Relaxed surfaces of Ho3Sr2Ir4Ge10 (P4/mbm)

Miller indices refer to the conventional cell with roughly a = 13.1 Å, c = 4.4 Å. A slab's termination, or an adsorbate's site, needn't be the most stable one. Unless it was free, the lattice is the bulk crystal's, which may come from another functional.

A (001) slab with Ge28Ho2Ir8Sr16 beyond the crystal's formula (Ge48Ho8Ir16Sr20), relaxed in r2SCAN:
92
Lattice="13.058 0 0 0 13.058 0 0 0 24.2235" pbc="T T F"
Sr 8.873 2.344 7.326
Sr 2.344 4.185 7.326
Sr 10.714 8.873 7.326
Sr 4.185 10.714 7.326
Ge 1.914 0.034 7.7
Ge 13.024 1.914 7.7
Ge 6.495 4.615 7.7
Ge 8.443 6.495 7.7
Ge 4.615 6.563 7.7
Ge 6.563 8.443 7.7
Ge 0.034 11.144 7.7
Ge 11.144 13.024 7.7
Sr 5.027 1.502 7.873
Sr 11.556 5.027 7.873
Sr 1.502 8.031 7.873
Sr 8.031 11.556 7.873
Ge 7.516 0.987 9.807
Ge 0.987 5.542 9.807
Ge 12.071 7.516 9.807
Ge 5.542 12.071 9.807
Ir 9.917 0.276 9.919
Ge 2.579 2.155 9.864
Ge 10.903 2.579 9.864
Ir 0.276 3.141 9.919
Ir 6.805 3.388 9.919
Ge 4.374 3.95 9.864
Ge 9.108 4.374 9.864
Ir 3.388 6.253 9.919
Ir 9.67 6.805 9.919
Ge 3.95 8.684 9.864
Ge 8.684 9.108 9.864
Ir 6.253 9.67 9.919
Ir 12.782 9.917 9.919
Ge 2.155 10.479 9.864
Ge 10.479 10.903 9.864
Ir 3.141 12.782 9.919
Ho 0 0 10.038
Ho 6.529 6.529 10.038
Ge 10.986 0.075 12.112
Sr 5.039 1.49 12.112
Ge 0.075 2.072 12.112
Ho 8.798 2.269 12.112
Ho 2.269 4.26 12.112
Ge 6.604 4.457 12.112
Sr 11.568 5.039 12.112
Ge 4.457 6.454 12.112
Ge 8.601 6.604 12.112
Sr 1.49 8.019 12.112
Ge 6.454 8.601 12.112
Ho 10.789 8.798 12.112
Ho 4.26 10.789 12.112
Ge 12.983 10.986 12.112
Sr 8.019 11.568 12.112
Ge 2.072 12.983 12.112
Ho 0 0 14.185
Ho 6.529 6.529 14.185
Ir 9.917 0.276 14.305
Ir 0.276 3.141 14.305
Ir 6.805 3.388 14.305
Ir 3.388 6.253 14.305
Ir 9.67 6.805 14.305
Ir 6.253 9.67 14.305
Ir 12.782 9.917 14.305
Ir 3.141 12.782 14.305
Ge 7.516 0.987 14.416
Ge 2.579 2.155 14.359
Ge 10.903 2.579 14.359
Ge 4.374 3.95 14.359
Ge 9.108 4.374 14.359
Ge 0.987 5.542 14.416
Ge 12.071 7.516 14.416
Ge 3.95 8.684 14.359
Ge 8.684 9.108 14.359
Ge 2.155 10.479 14.359
Ge 10.479 10.903 14.359
Ge 5.542 12.071 14.416
Sr 5.027 1.502 16.351
Sr 11.556 5.027 16.351
Sr 1.502 8.031 16.351
Sr 8.031 11.556 16.351
Ge 1.914 0.034 16.524
Ge 13.024 1.914 16.524
Ge 6.495 4.615 16.524
Ge 8.443 6.495 16.524
Ge 4.615 6.563 16.524
Ge 6.563 8.443 16.524
Ge 0.034 11.144 16.524
Ge 11.144 13.024 16.524
Sr 8.873 2.344 16.897
Sr 2.344 4.185 16.897
Sr 10.714 8.873 16.897
Sr 4.185 10.714 16.897

A (001) slab with Ge36Ho2Ir8Sr8 beyond the crystal's formula (Ge56Ho8Ir16Sr12), relaxed in r2SCAN:
92
Lattice="13.058 0 0 0 13.058 0 0 0 24.2235" pbc="T T F"
Ge 11.247 0.05 7.746
Ge 0.05 1.811 7.746
Ge 6.579 4.718 7.746
Ge 4.718 6.479 7.746
Ge 8.34 6.579 7.746
Ge 6.479 8.34 7.746
Ge 13.008 11.247 7.746
Ge 1.811 13.008 7.746
Sr 4.846 1.683 7.812
Sr 11.375 4.846 7.812
Sr 1.683 8.212 7.812
Sr 8.212 11.375 7.812
Ge 8.879 2.35 8.21
Ge 2.35 4.179 8.21
Ge 10.708 8.879 8.21
Ge 4.179 10.708 8.21
Ir 9.915 0.327 9.822
Ir 0.327 3.143 9.822
Ir 6.856 3.386 9.822
Ir 3.386 6.202 9.822
Ir 9.672 6.856 9.822
Ir 6.202 9.672 9.822
Ir 12.731 9.915 9.822
Ir 3.143 12.731 9.822
Ge 7.433 0.904 9.906
Ge 0.904 5.625 9.906
Ge 12.154 7.433 9.906
Ge 5.625 12.154 9.906
Ge 2.578 2.091 10.089
Ge 10.967 2.578 10.089
Ge 4.438 3.951 10.089
Ge 9.107 4.438 10.089
Ge 3.951 8.62 10.089
Ge 8.62 9.107 10.089
Ge 2.091 10.48 10.089
Ge 10.48 10.967 10.089
Ho 0 0 10.233
Ho 6.529 6.529 10.233
Ge 10.855 0.04 12.112
Sr 5.043 1.486 12.112
Ge 0.04 2.203 12.112
Ho 8.791 2.262 12.112
Ho 2.262 4.267 12.112
Ge 6.569 4.326 12.112
Sr 11.572 5.043 12.112
Ge 4.326 6.489 12.112
Ge 8.732 6.569 12.112
Sr 1.486 8.015 12.112
Ge 6.489 8.732 12.112
Ho 10.796 8.791 12.112
Ho 4.267 10.796 12.112
Ge 13.018 10.855 12.112
Sr 8.015 11.572 12.112
Ge 2.203 13.018 12.112
Ho 0 0 13.991
Ho 6.529 6.529 13.991
Ge 2.578 2.091 14.135
Ge 10.967 2.578 14.135
Ge 4.438 3.951 14.135
Ge 9.107 4.438 14.135
Ge 3.951 8.62 14.135
Ge 8.62 9.107 14.135
Ge 2.091 10.48 14.135
Ge 10.48 10.967 14.135
Ge 7.433 0.904 14.317
Ge 0.904 5.625 14.317
Ge 12.154 7.433 14.317
Ge 5.625 12.154 14.317
Ir 9.915 0.327 14.402
Ir 0.327 3.143 14.402
Ir 6.856 3.386 14.402
Ir 3.386 6.202 14.402
Ir 9.672 6.856 14.402
Ir 6.202 9.672 14.402
Ir 12.731 9.915 14.402
Ir 3.143 12.731 14.402
Ge 8.879 2.35 16.013
Ge 2.35 4.179 16.013
Ge 10.708 8.879 16.013
Ge 4.179 10.708 16.013
Sr 4.846 1.683 16.412
Sr 11.375 4.846 16.412
Sr 1.683 8.212 16.412
Sr 8.212 11.375 16.412
Ge 11.247 0.05 16.478
Ge 0.05 1.811 16.478
Ge 6.579 4.718 16.478
Ge 4.718 6.479 16.478
Ge 8.34 6.579 16.478
Ge 6.479 8.34 16.478
Ge 13.008 11.247 16.478
Ge 1.811 13.008 16.478

A (001) slab with Ge24HoIr4Sr6 beyond the crystal's formula (Ge54Ho10Ir16Sr12), relaxed in r2SCAN:
92
Lattice="13.058 0 0 0 13.058 0 0 0 24.2235" pbc="T T F"
Ge 0.183 2.025 7.637
Ge 4.504 6.346 7.637
Ge 1.878 0.025 7.748
Ge 6.504 4.651 7.748
Ge 11.412 0.186 7.757
Sr 11.352 4.882 7.78
Ge 8.289 6.525 7.751
Sr 1.647 8.235 7.78
Ge 6.343 8.175 7.757
Ge 0.004 11.298 7.751
Sr 8.25 11.337 7.838
Sr 5.056 1.473 7.852
Ho 2.29 4.239 7.871
Ge 8.861 2.359 8.215
Ge 4.17 10.726 8.215
Ge 10.669 8.918 8.254
Ir 9.971 0.344 9.771
Ge 0.885 5.644 9.827
Ir 9.684 6.866 9.794
Ir 6.185 9.616 9.771
Ir 12.721 9.903 9.794
Ge 7.481 0.876 9.936
Ge 2.628 2.1 9.949
Ir 0.33 3.141 9.897
Ir 6.869 3.36 9.858
Ge 4.429 3.901 9.949
Ir 3.388 6.199 9.897
Ge 12.142 7.445 9.933
Ge 5.653 12.106 9.936
Ir 3.169 12.718 9.858
Ge 10.985 2.602 10.075
Ge 9.11 4.446 10.099
Ge 3.927 8.602 10.075
Ge 8.603 9.097 10.123
Ge 2.083 10.477 10.099
Ge 10.49 10.984 10.123
Ho 0.046 0.066 10.215
Ho 6.463 6.483 10.215
Ge 10.866 0.05 12.09
Sr 5.041 1.488 12.095
Ho 8.803 2.274 12.112
Ho 2.28 4.249 12.067
Ge 6.579 4.337 12.133
Sr 11.581 5.052 12.112
Ge 8.712 6.568 12.056
Sr 1.477 8.006 12.112
Ge 6.479 8.721 12.09
Ho 4.255 10.784 12.112
Ge 13.019 10.875 12.056
Sr 8.017 11.57 12.129
Ge 2.192 13.008 12.133
Ge 0.039 2.183 12.168
Ge 4.346 6.49 12.168
Ho 10.778 8.809 12.157
Ho 6.595 6.575 14.009
Ho 13.012 12.992 14.009
Ge 2.568 2.074 14.1
Ge 10.975 2.581 14.125
Ge 4.455 3.961 14.1
Ge 9.131 4.456 14.149
Ge 3.948 8.612 14.125
Ge 2.073 10.456 14.149
Ge 7.405 0.952 14.287
Ge 0.916 5.613 14.291
Ir 9.67 6.859 14.326
Ge 8.629 9.157 14.274
Ir 12.728 9.917 14.326
Ge 10.43 10.958 14.274
Ge 5.577 12.182 14.287
Ir 9.889 0.34 14.365
Ir 0.337 3.155 14.429
Ir 3.374 6.192 14.429
Ge 12.173 7.414 14.397
Ir 6.189 9.698 14.365
Ir 6.873 3.442 14.452
Ir 3.087 12.714 14.452
Ge 8.888 2.332 16.009
Ge 2.389 4.14 15.97
Ge 4.197 10.699 16.009
Sr 4.808 1.721 16.386
Sr 11.411 4.823 16.444
Sr 1.706 8.176 16.444
Ho 10.768 8.819 16.353
Sr 8.002 11.585 16.372
Ge 13.054 1.76 16.472
Ge 6.715 4.883 16.467
Ge 4.769 6.533 16.472
Ge 6.554 8.407 16.475
Ge 1.646 12.872 16.467
Ge 11.18 13.033 16.475
Ge 8.554 6.712 16.587
Ge 12.875 11.033 16.587

A (001) slab with Ge18HoIr4Sr12 beyond the crystal's formula (Ge48Ho10Ir16Sr18), relaxed in r2SCAN:
92
Lattice="13.058 0 0 0 13.058 0 0 0 24.2235" pbc="T T F"
Sr 8.873 2.344 7.322
Sr 10.708 8.879 7.317
Sr 4.185 10.714 7.322
Ge 11.187 0.02 7.672
Ge 0.118 1.957 7.666
Ge 6.534 4.587 7.708
Ge 4.572 6.411 7.666
Ge 8.438 6.486 7.69
Ge 6.509 8.4 7.672
Ge 0.043 11.149 7.69
Ge 1.942 13.053 7.708
Sr 4.99 1.539 7.848
Sr 11.6 5.019 7.848
Sr 1.51 7.987 7.848
Ho 2.27 4.259 7.896
Sr 8.029 11.558 7.868
Ge 7.524 0.983 9.809
Ge 12.056 7.531 9.79
Ge 5.546 12.063 9.809
Ir 9.942 0.289 9.882
Ge 2.602 2.114 9.947
Ge 10.93 2.587 9.856
Ir 0.31 3.14 9.921
Ir 6.827 3.38 9.932
Ge 4.415 3.927 9.947
Ge 9.128 4.371 9.861
Ge 0.905 5.624 9.936
Ir 3.389 6.219 9.921
Ir 9.668 6.805 9.902
Ge 3.942 8.657 9.856
Ge 8.679 9.108 9.856
Ir 6.24 9.645 9.882
Ir 12.782 9.919 9.902
Ge 2.158 10.459 9.861
Ge 10.479 10.908 9.856
Ir 3.149 12.76 9.932
Ho 0.01 0.02 10.027
Ho 6.509 6.519 10.027
Ge 10.981 0.075 12.093
Sr 5.05 1.479 12.138
Ge 0.085 2.07 12.13
Ho 8.809 2.28 12.112
Ho 2.277 4.252 12.129
Ge 6.604 4.452 12.13
Sr 11.566 5.037 12.112
Ge 4.459 6.444 12.13
Ge 8.599 6.614 12.094
Sr 1.492 8.021 12.112
Ge 6.454 8.606 12.093
Ho 10.781 8.806 12.094
Ho 4.249 10.778 12.112
Ge 12.973 10.988 12.094
Sr 8.008 11.579 12.085
Ge 2.077 12.983 12.13
Ho 6.549 6.539 14.196
Ho 13.048 13.038 14.196
Ir 9.909 0.298 14.292
Ir 0.276 3.139 14.321
Ir 6.818 3.413 14.341
Ir 3.39 6.253 14.321
Ir 9.669 6.839 14.303
Ge 12.153 7.434 14.287
Ge 8.643 9.131 14.276
Ir 6.231 9.678 14.292
Ir 12.748 9.918 14.303
Ge 10.456 10.944 14.276
Ir 3.116 12.769 14.341
Ge 7.512 0.995 14.415
Ge 2.579 2.15 14.368
Ge 10.9 2.599 14.362
Ge 4.379 3.95 14.368
Ge 9.116 4.401 14.368
Ge 1.002 5.527 14.433
Ge 3.93 8.687 14.362
Ge 2.128 10.471 14.368
Ge 5.534 12.075 14.415
Ho 10.788 8.799 16.328
Sr 5.029 1.5 16.355
Sr 11.548 5.071 16.376
Sr 1.458 8.039 16.376
Sr 8.068 11.519 16.375
Ge 11.116 0.005 16.516
Ge 13.015 1.909 16.534
Ge 4.62 6.572 16.534
Ge 6.524 8.471 16.516
Ge 6.549 4.658 16.552
Ge 8.486 6.647 16.558
Ge 12.94 11.1 16.558
Ge 1.871 13.038 16.552
Sr 8.873 2.344 16.902
Sr 2.35 4.179 16.906
Sr 4.185 10.714 16.902

A (001) slab with Ge12Sr4 beyond the crystal's formula (Ge52Ho12Ir16Sr12), relaxed in r2SCAN:
92
Lattice="13.058 0 0 0 13.058 0 0 0 24.2235" pbc="T T F"
Ge 11.313 0.17 7.727
Ge 0.2 1.934 7.661
Ge 6.699 4.784 7.727
Ge 4.595 6.329 7.661
Ge 8.463 6.729 7.661
Ge 6.359 8.274 7.727
Ge 12.858 11.124 7.661
Ge 1.745 12.888 7.727
Sr 11.345 4.816 7.774
Sr 1.713 8.242 7.774
Sr 5.02 1.509 7.864
Ho 2.259 4.27 7.9
Ho 10.799 8.788 7.9
Sr 8.038 11.549 7.864
Ge 8.883 2.354 8.228
Ge 4.175 10.704 8.228
Ir 9.937 0.348 9.814
Ir 6.877 3.408 9.814
Ir 6.181 9.65 9.814
Ir 3.121 12.71 9.814
Ge 7.452 0.923 9.947
Ge 2.623 2.094 9.946
Ir 0.337 3.151 9.866
Ge 4.435 3.906 9.946
Ge 0.898 5.631 9.914
Ir 3.378 6.192 9.866
Ir 9.68 6.866 9.866
Ge 12.16 7.427 9.914
Ge 8.623 9.152 9.946
Ir 12.721 9.907 9.866
Ge 10.435 10.964 9.946
Ge 5.606 12.135 9.947
Ge 10.993 2.59 10.122
Ge 9.119 4.464 10.122
Ge 3.939 8.594 10.122
Ge 2.065 10.468 10.122
Ho 0 0 10.169
Ho 6.529 6.529 10.169
Ge 10.882 0.028 12.112
Sr 5.03 1.499 12.112
Ge 0.043 2.151 12.112
Ho 8.811 2.282 12.112
Ho 2.311 4.218 12.112
Ge 6.557 4.353 12.112
Sr 11.593 5.064 12.112
Ge 4.378 6.486 12.112
Ge 8.68 6.572 12.112
Sr 1.465 7.994 12.112
Ge 6.501 8.705 12.112
Ho 10.747 8.84 12.112
Ho 4.247 10.776 12.112
Ge 13.015 10.907 12.112
Sr 8.028 11.559 12.112
Ge 2.176 13.03 12.112
Ho 0 0 14.055
Ge 10.993 2.59 14.102
Ge 9.119 4.464 14.102
Ho 6.529 6.529 14.055
Ge 3.939 8.594 14.102
Ge 2.065 10.468 14.102
Ge 7.452 0.923 14.276
Ge 2.623 2.094 14.277
Ge 4.435 3.906 14.277
Ge 0.898 5.631 14.31
Ge 12.16 7.427 14.31
Ge 8.623 9.152 14.277
Ge 10.435 10.964 14.277
Ge 5.606 12.135 14.276
Ir 9.937 0.348 14.409
Ir 0.337 3.151 14.358
Ir 6.877 3.408 14.409
Ir 3.378 6.192 14.358
Ir 9.68 6.866 14.358
Ir 6.181 9.65 14.409
Ir 12.721 9.907 14.358
Ir 3.121 12.71 14.409
Ge 8.883 2.354 15.996
Ge 4.175 10.704 15.996
Ho 2.259 4.27 16.323
Ho 10.799 8.788 16.323
Sr 5.02 1.509 16.36
Sr 11.345 4.816 16.45
Sr 1.713 8.242 16.45
Sr 8.038 11.549 16.36
Ge 11.313 0.17 16.496
Ge 6.699 4.784 16.496
Ge 6.359 8.274 16.496
Ge 1.745 12.888 16.496
Ge 0.2 1.934 16.563
Ge 4.595 6.329 16.563
Ge 8.463 6.729 16.563
Ge 12.858 11.124 16.563

A (001) slab with Ge8Sr8 beyond the crystal's formula (Ge48Ho12Ir16Sr16), relaxed in r2SCAN:
92
Lattice="13.058 0 0 0 13.058 0 0 0 24.2235" pbc="T T F"
Sr 8.878 2.349 7.329
Sr 4.18 10.709 7.329
Ge 11.168 0.069 7.683
Ge 0.116 1.943 7.662
Ge 6.598 4.639 7.683
Ge 4.586 6.413 7.662
Ge 8.472 6.645 7.662
Ge 6.46 8.419 7.683
Ge 12.942 11.115 7.662
Ge 1.89 12.989 7.683
Sr 4.99 1.539 7.839
Sr 11.595 5.066 7.826
Sr 1.463 7.992 7.826
Sr 8.068 11.519 7.839
Ho 2.28 4.249 7.892
Ho 10.778 8.809 7.892
Ge 7.516 0.987 9.811
Ge 5.542 12.071 9.811
Ir 9.935 0.313 9.893
Ge 2.608 2.106 9.939
Ge 10.928 2.613 9.866
Ir 0.314 3.137 9.903
Ir 6.842 3.406 9.893
Ge 4.423 3.921 9.939
Ge 9.142 4.399 9.866
Ge 0.922 5.607 9.935
Ir 3.392 6.215 9.903
Ir 9.666 6.843 9.903
Ge 12.136 7.451 9.935
Ge 3.916 8.659 9.866
Ge 8.635 9.137 9.939
Ir 6.216 9.652 9.893
Ir 12.744 9.921 9.903
Ge 2.13 10.445 9.866
Ge 10.45 10.952 9.939
Ir 3.123 12.745 9.893
Ho 0 0 10.027
Ho 6.529 6.529 10.027
Ge 10.972 0.071 12.112
Sr 5.065 1.464 12.112
Ge 0.09 2.076 12.112
Ho 8.821 2.292 12.112
Ho 2.295 4.234 12.112
Ge 6.6 4.443 12.112
Sr 11.572 5.043 12.112
Ge 4.453 6.439 12.112
Ge 8.605 6.619 12.112
Sr 1.486 8.015 12.112
Ge 6.458 8.615 12.112
Ho 10.763 8.824 12.112
Ho 4.237 10.766 12.112
Ge 12.968 10.982 12.112
Sr 7.993 11.594 12.112
Ge 2.086 12.987 12.112
Ho 0 0 14.197
Ho 6.529 6.529 14.197
Ir 9.935 0.313 14.33
Ge 2.608 2.106 14.285
Ir 0.314 3.137 14.321
Ir 6.842 3.406 14.33
Ge 4.423 3.921 14.285
Ge 0.922 5.607 14.288
Ir 3.392 6.215 14.321
Ir 9.666 6.843 14.321
Ge 12.136 7.451 14.288
Ge 8.635 9.137 14.285
Ir 6.216 9.652 14.33
Ir 12.744 9.921 14.321
Ge 10.45 10.952 14.285
Ir 3.123 12.745 14.33
Ge 7.516 0.987 14.413
Ge 10.928 2.613 14.358
Ge 9.142 4.399 14.358
Ge 3.916 8.659 14.358
Ge 2.13 10.445 14.358
Ge 5.542 12.071 14.413
Ho 2.28 4.249 16.331
Ho 10.778 8.809 16.331
Sr 4.99 1.539 16.384
Sr 11.595 5.066 16.398
Sr 1.463 7.992 16.398
Sr 8.068 11.519 16.384
Ge 11.168 0.069 16.541
Ge 6.598 4.639 16.541
Ge 6.46 8.419 16.541
Ge 1.89 12.989 16.541
Ge 0.116 1.943 16.562
Ge 4.586 6.413 16.562
Ge 8.472 6.645 16.562
Ge 12.942 11.115 16.562
Sr 8.878 2.349 16.894
Sr 4.18 10.709 16.894
